Relaxed crystal structures

Zr2CTe (P63/mmc), relaxed in r2SCAN+rVV10:
{"group": "P6_3/mmc", "cell": {"a": 3.552, "c": 13.24}, "sites": [["Zr", "4f", "1/3", "2/3", 0.5887], ["C", "2a", 0, 0, 0], ["Te", "2c", "1/3", "2/3", 0.25]]}

Zr5Ge2Sb2 (Cmce), relaxed in r2SCAN+rVV10:
{"group": "Cmce", "cell": {"a": 14.209, "b": 7.364, "c": 7.292}, "sites": [["Zr", "4a", 0, 0, 0], ["Zr", "16g", 0.1274, 0.1634, 0.3334], ["Ge", "8f", 0, 0.1307, 0.63], ["Sb", "8d", 0.2065, 0, 0]]}

BiZr4Te3 (P-6m2), relaxed in r2SCAN+rVV10:
{"group": "P-6m2", "cell": {"a": 7.627, "c": 3.887}, "sites": [["Zr", "1a", 0, 0, 0], ["Zr", "3j", 0.5014, 0.4986, 0], ["Bi", "1d", "1/3", "2/3", 0.5], ["Te", "3k", 0.8332, 0.1668, 0.5]]}

Zr4AsTe5 (Cm), relaxed in r2SCAN+rVV10:
{"group": "Cm", "cell": {"a": 20.971, "b": 3.928, "c": 6.666, "beta": 90.72}, "sites": [["Zr", "2a", 0, 0, 0], ["Zr", "2a", 0.3483, 0, -0.0019], ["Zr", "2a", 0.6919, 0, -0.0033], ["Zr", "2a", 0.0083, 0, 0.4738], ["Te", "2a", 0.124, 0, 0.2419], ["As", "2a", 0.4542, 0, 0.2452], ["Te", "2a", 0.7953, 0, 0.2679], ["Te", "2a", 0.8943, 0, 0.7131], ["Te", "2a", 0.5712, 0, 0.7416], ["Te", "2a", 0.2361, 0, 0.7229]]}
